Relaxed structures from a DFT study of interstitial Pt in SiO2 (P3221)

They can include metastable forms and reference structures, such as a clean host or a free molecule. Learned potentials proposed many of the starting structures, and made any amorphous part.

A periodic cell (O96PtSi48, charge +2), relaxed in r2SCAN:
145
Lattice="-12.2978 4.2601 0 -2.4596 -12.7802 0 7.3787 4.2601 10.8319" pbc="T T T"
Si -8.545 2.264 0.014
Si -8.509 -6.223 0.051
Si -6.156 -2.157 0.085
O -9.584 -1.552 0.53
O -4.581 -10.25 0.621
O -11.973 -6.089 0.58
O -2.07 -6.026 0.585
O -11.988 2.474 0.614
O -7.071 2.509 0.626
O -7.012 -6.023 0.685
O -4.789 -1.918 0.861
O -2.137 -11.046 1.148
O -2.185 -2.409 1.088
O -4.586 1.735 1.082
O -9.498 -6.698 1.246
O -4.502 -6.692 1.205
O -7.293 -2.769 1.214
O -11.935 -2.441 1.195
O -9.53 1.776 1.199
Si -8.706 -2.037 1.742
Si -6.024 2.009 1.747
Si -3.597 -10.788 1.785
Si -11.022 -6.577 1.777
Si -5.964 -6.538 1.802
Si -1.129 -6.509 1.804
Si -11.007 1.998 1.809
Si -3.571 -2.273 1.865
O -11.501 -7.952 2.446
O -1.63 -7.905 2.435
O -6.527 0.64 2.433
O -1.694 0.625 2.433
O -6.467 -7.849 2.545
O -3.879 -3.719 2.536
O 0.783 -3.652 2.463
O -9.442 -3.382 2.458
Pt -7.695 -4.281 2.766
O -3.522 -9.665 2.943
O -8.445 -1.027 2.92
O -5.91 3.137 2.896
O -11.079 -5.427 2.953
O -1.112 -5.397 2.973
O -5.92 -5.28 2.967
O -3.525 -1.155 3.017
O 1.331 -1.14 2.972
Si -7.459 -8.55 3.622
Si -2.587 -8.529 3.586
Si -10.269 -4.263 3.637
Si -0.165 -4.262 3.622
Si -2.59 0.014 3.629
Si -7.468 0.081 3.606
Si -10.015 4.25 3.612
Si -4.813 -4.229 3.725
O -8.447 -7.425 4.236
O -3.527 -7.38 4.222
O -8.438 1.194 4.222
O 1.375 1.171 4.224
O -5.738 -3.055 4.307
O -1.089 -3.119 4.276
O -3.55 1.134 4.28
O -8.888 -4.9 4.396
O 1.207 -7.525 4.522
O -6.564 -0.604 4.747
O -1.69 -9.129 4.785
O 0.756 -4.937 4.773
O -1.635 -0.594 4.781
O -4.105 3.632 4.81
O -9.096 3.658 4.803
O -4.021 -4.948 4.893
Si -8.48 -6.271 5.341
Si -1.13 -1.98 5.428
Si -8.535 2.278 5.416
Si 1.291 2.263 5.409
Si -3.559 -6.384 5.488
Si 1.269 -6.241 5.549
Si -5.978 -1.922 5.458
Si -3.6 2.24 5.456
O -7.036 -5.959 5.958
O -9.5 -1.762 6
O 0.341 -1.756 6.046
O -7.061 2.517 6.022
O 2.747 2.556 6.043
O -2.136 2.463 6.084
O -2.126 -6.229 6.189
O -4.576 -1.617 6.174
O -7.044 -2.5 6.52
O -7.104 6.229 6.472
O -4.641 -6.875 6.573
O -2.129 -2.47 6.601
O 2.786 -2.546 6.574
O 0.329 1.734 6.592
O -4.612 1.78 6.627
O 0.366 -6.673 6.802
Si -6.093 -6.53 7.174
Si -8.497 -2.256 7.178
Si 1.327 -2.279 7.211
Si -6.096 2.009 7.214
Si -1.127 1.972 7.241
Si 3.748 2.08 7.21
Si -3.568 -2.233 7.285
Si -1.125 -6.563 7.412
O -9.031 -3.661 7.762
O -4.129 -3.639 7.842
O -6.613 0.618 7.841
O -4.276 4.899 7.762
O 0.753 -3.641 7.859
O -1.631 0.595 7.915
O 3.269 0.679 7.852
O -1.527 -7.953 8.132
O -6 -5.416 8.33
O 3.847 -5.425 8.363
O 1.436 -1.157 8.371
O -6.114 3.138 8.372
O -1.059 3.106 8.39
O 3.841 3.16 8.401
O -1.149 -5.362 8.491
O -3.466 -1.188 8.513
Si 2.349 -8.463 8.981
Si -5.072 -4.272 8.994
Si -7.524 -0.016 9.014
Si 2.362 -0.009 9.002
Si -5.181 4.308 8.964
Si -0.16 -4.221 9.06
Si -2.567 0.012 9.091
Si -0.162 4.202 9.146
O 1.433 -7.285 9.584
O -6.034 -3.139 9.618
O -6.075 5.485 9.597
O 3.83 -3.142 9.676
O -1.071 -3.049 9.705
O 1.368 1.065 9.711
O -3.532 1.17 9.675
O -1.112 5.366 9.716
O -4.242 3.691 10.126
O -4.155 -4.891 10.172
O 0.801 -4.808 10.222
O -6.578 -0.631 10.171
O 3.312 -0.607 10.164
O 5.755 3.738 10.156
O -1.631 -0.54 10.307
O 0.588 3.484 10.412
Si 1.349 -6.218 10.792
Si -6.078 -2.033 10.793
Si 3.842 -1.989 10.798
Si -3.683 2.338 10.766
Si 6.23 2.329 10.78

A periodic cell (O96PtSi48, charge +1, net moment 1 μB), relaxed in r2SCAN:
145
Lattice="-12.2978 4.2601 0 -2.4596 -12.7802 0 7.3787 4.2601 10.8319" pbc="T T T"
Si -6.07 -10.51 -0.001
Si -8.496 -6.242 0.043
Si -6.133 -2.021 0.038
Si -8.55 2.263 0.002
O -4.614 -10.279 0.647
O -11.99 -6.069 0.585
O -2.135 -6.024 0.607
O -9.603 -1.599 0.642
O -11.978 2.497 0.607
O -7.087 2.51 0.639
O -6.984 -6.076 0.655
O -4.704 -1.795 0.734
O -2.161 -2.42 1.108
O -4.624 1.75 1.148
O -2.152 -11.039 1.153
O -4.531 -6.87 1.159
O -9.518 -6.715 1.208
O -11.991 -2.471 1.172
O -7.219 -2.522 1.155
O -9.536 1.741 1.172
Si -3.609 -10.798 1.801
Si -11.023 -6.552 1.778
Si -5.972 -6.641 1.799
Si -1.163 -6.513 1.803
Si -3.59 -2.244 1.809
Si -8.649 -2.129 1.802
Si -11.003 1.991 1.794
Si -6.081 1.994 1.791
O -11.509 -7.938 2.432
O -1.668 -7.908 2.434
O -3.996 -3.688 2.425
O 0.755 -3.648 2.438
O -6.611 0.612 2.434
O -1.683 0.603 2.442
O -6.561 -7.946 2.499
O -9.345 -3.506 2.462
Pt -7.63 -4.59 2.82
O -3.529 -9.685 2.97
O -5.786 -5.485 3.011
O -11.073 -5.42 2.951
O -1.122 -5.397 2.971
O -3.537 -1.161 3.003
O 1.357 -1.155 2.964
O -8.496 -1.111 3.019
O -6.006 3.102 2.969
Si -7.542 -8.551 3.644
Si -2.589 -8.542 3.602
Si -0.184 -4.248 3.609
Si -7.513 0.02 3.633
Si -2.606 0.004 3.626
Si -9.997 4.243 3.604
Si -10.24 -4.263 3.659
Si -4.837 -4.255 3.66
O -1.116 -3.098 4.246
O 1.377 1.141 4.239
O -8.491 -7.393 4.256
O -3.53 -7.404 4.253
O -5.756 -3.107 4.307
O -8.457 1.144 4.282
O -3.551 1.15 4.256
O 1.164 -7.41 4.357
O -9.159 -4.886 4.729
O -1.653 -9.144 4.772
O -3.941 -4.893 4.808
O 0.743 -4.867 4.786
O -6.551 -0.633 4.75
O -1.671 -0.595 4.8
O -9.065 3.643 4.78
O -4.155 3.638 4.819
Si -8.574 -6.272 5.414
Si -3.551 -6.323 5.449
Si -5.995 -1.974 5.448
Si -1.152 -1.988 5.425
Si 1.312 2.247 5.414
Si -8.533 2.271 5.435
Si -3.607 2.251 5.439
Si 1.264 -6.223 5.471
O -7.105 -5.973 6.008
O -9.511 -1.776 5.965
O 0.32 -1.771 6.044
O -7.059 2.508 6.042
O -2.107 -6.13 6.117
O -2.142 2.483 6.066
O 2.773 2.493 6.058
O -4.598 -1.658 6.177
O -4.644 -6.767 6.546
O -7.068 -2.537 6.516
O -2.141 -2.491 6.6
O 2.775 -2.49 6.611
O -4.6 1.758 6.613
O 0.321 1.75 6.587
O -7.09 6.031 6.597
O 0.37 -6.679 6.729
Si -6.104 -6.508 7.178
Si -8.526 -2.271 7.156
Si 1.301 -2.264 7.229
Si -6.074 1.998 7.216
Si -1.137 1.99 7.232
Si -1.12 -6.533 7.325
Si -3.577 -2.244 7.288
Si 3.746 2.003 7.252
O -9.085 -3.647 7.784
O -6.584 0.599 7.834
O -4.202 4.891 7.795
O -4.128 -3.645 7.867
O 0.766 -3.646 7.87
O -1.643 0.61 7.895
O 3.225 0.625 7.903
O -1.597 -7.933 7.957
O -6.018 -5.405 8.35
O 3.838 -5.417 8.324
O 1.346 -1.144 8.396
O -6.058 3.123 8.377
O -1.075 3.119 8.387
O 3.822 3.126 8.408
O -1.128 -5.383 8.459
O -3.462 -1.181 8.499
Si 2.312 -8.488 8.996
Si -5.086 -4.267 9.012
Si -7.528 -0.02 8.987
Si -5.126 4.291 8.979
Si -0.156 -4.242 9.056
Si -2.551 0.01 9.087
Si 2.283 -0.011 9.052
Si -0.154 4.254 9.063
O 1.382 -7.341 9.642
O -6.045 -3.126 9.625
O 3.837 -3.122 9.614
O -6.041 5.454 9.616
O -1.076 -3.081 9.7
O 1.34 1.123 9.712
O -3.503 1.159 9.701
O -1.099 5.415 9.658
O -4.196 3.674 10.147
O 5.746 3.71 10.147
O -4.176 -4.879 10.199
O 0.789 -4.847 10.222
O -6.615 -0.632 10.171
O 3.2 -0.648 10.224
O -1.593 -0.562 10.272
O 0.727 3.633 10.267
Si -6.091 -2.021 10.801
Si 3.793 -2.031 10.798
Si -3.659 2.316 10.811
Si 6.238 2.313 10.783

A periodic cell (O96PtSi48), relaxed in r2SCAN:
145
Lattice="-12.2978 4.2601 0 -2.4596 -12.7802 0 7.3787 4.2601 10.8319" pbc="T T T"
Si -6.068 -10.471 0.002
Si -8.545 2.256 0.064
O -4.455 -2.03 0.452
O -4.604 -10.267 0.632
O -11.974 -6.001 0.635
O -7.079 -6.018 0.648
O -2.168 -6.026 0.638
O -9.498 -1.804 0.596
O -12.028 2.489 0.642
O -7.16 2.535 0.839
O -2.081 -2.885 0.979
O -2.139 -10.997 1.161
O -9.529 -6.787 1.163
O -4.628 -6.775 1.164
O -7 -2.453 1.171
O -11.98 -2.437 1.178
O -9.589 1.726 1.166
O -4.659 1.97 1.184
Si -3.494 -2.534 1.665
Si -3.604 -10.777 1.803
Si -10.98 -6.501 1.807
Si -6.084 -6.536 1.814
Si -1.154 -6.494 1.808
Si -8.486 -2.241 1.771
Si -11.035 2.003 1.818
Si -6.065 2.124 1.925
O -6.618 -7.921 2.448
O -1.641 -7.894 2.441
O -4.17 -3.815 2.367
O -1.646 0.603 2.41
O -11.535 -7.863 2.466
O -8.982 -3.596 2.486
O 0.764 -3.636 2.479
O -6.486 0.68 2.662
O -3.529 -9.636 2.947
O -3.073 -1.513 2.878
O -8.466 -1.048 2.868
Pt -4.779 -0.468 2.865
O -6.044 -5.456 3.02
O -10.871 -5.365 2.952
O -1.113 -5.389 2.988
O 1.354 -1.117 2.959
O -6.008 3.167 3.139
Si -2.603 -8.493 3.593
Si -5.094 -4.29 3.605
Si -9.966 -4.211 3.617
Si -0.179 -4.245 3.64
Si -2.655 0.087 3.589
Si -10.033 4.301 3.611
Si -7.517 -8.427 3.693
Si -7.616 0.014 3.705
O -8.472 -7.257 4.247
O -3.536 -7.329 4.212
O -10.936 -3.071 4.215
O -6.025 -3.12 4.225
O -8.533 1.222 4.212
O 1.311 1.176 4.24
O -1.11 -3.091 4.26
O -3.165 1.504 4.259
O -1.697 -9.099 4.788
O 0.759 -4.862 4.808
O -9.074 -4.793 4.835
O -4.133 -4.839 4.782
O -1.785 -0.563 4.815
O -9.103 3.702 4.794
O -6.865 -0.682 4.946
O -4.13 3.832 4.904
Si 1.289 -6.256 5.423
Si -3.596 -6.231 5.396
Si -6.152 -2.059 5.446
Si -1.226 -1.95 5.401
Si -8.585 2.313 5.417
Si 1.253 2.282 5.419
Si -8.552 -6.187 5.457
Si -3.54 2.44 5.491
O 0.241 -1.698 6.038
O -7.095 -5.979 6.113
O -2.139 -6.015 6.052
O -9.547 -1.799 6.075
O -4.71 -1.771 6.101
O -7.122 2.508 6.056
O 2.719 2.492 6.057
O -2.206 2.751 6.338
O 2.703 -2.491 6.547
O -4.643 1.744 6.459
O 0.299 -6.784 6.586
O -4.597 -6.725 6.556
O -7.12 -2.662 6.598
O -2.211 -2.496 6.565
O 0.243 1.785 6.576
O -7.111 6.054 6.589
Si -6.049 -6.529 7.215
Si -1.16 -6.539 7.225
Si -8.559 -2.321 7.248
Si -3.66 -2.27 7.226
Si 1.238 -2.253 7.176
Si -6.07 1.985 7.169
Si 3.718 1.997 7.225
Si -1.157 2.041 7.332
O 0.703 -3.652 7.77
O -6.591 0.61 7.83
O -4.036 4.811 7.786
O -1.683 -7.928 7.857
O 3.179 -7.92 7.947
O -4.143 -3.668 7.872
O -1.713 0.625 7.871
O 3.21 0.597 7.85
O -5.949 3.093 8.339
O -5.978 -5.463 8.431
O -1.096 -5.442 8.414
O 3.857 -5.425 8.371
O -3.576 -1.158 8.396
O 1.332 -1.182 8.379
O 3.75 3.109 8.398
O -0.965 3.035 8.591
Si -4.994 4.236 8.948
Si -5.061 -4.288 9.047
Si -0.156 -4.264 8.991
Si -7.512 -0.01 9.005
Si -2.637 -0.014 9.032
Si 2.269 -0.034 9.006
Si 2.232 -8.559 9.091
Si -0.043 4.244 9.109
O -5.89 5.456 9.486
O 1.289 1.097 9.62
O -5.995 -3.141 9.686
O -1.081 -3.132 9.668
O 3.843 -3.136 9.66
O -3.583 1.123 9.677
O 1.307 -7.417 9.758
O -0.967 5.387 9.766
O 0.857 -4.846 10.106
O -4.115 -4.892 10.214
O -6.562 -0.62 10.159
O -1.694 -0.631 10.194
O 3.207 -0.648 10.171
O -4.099 3.649 10.16
O 0.975 3.665 10.231
O 5.596 3.553 10.253
Si -6.055 -1.995 10.827
Si -1.155 -2.011 10.83
Si 3.753 -2.019 10.825
Si 1.386 2.205 10.793
Si 6.241 2.165 10.761
Si -3.603 2.263 10.821
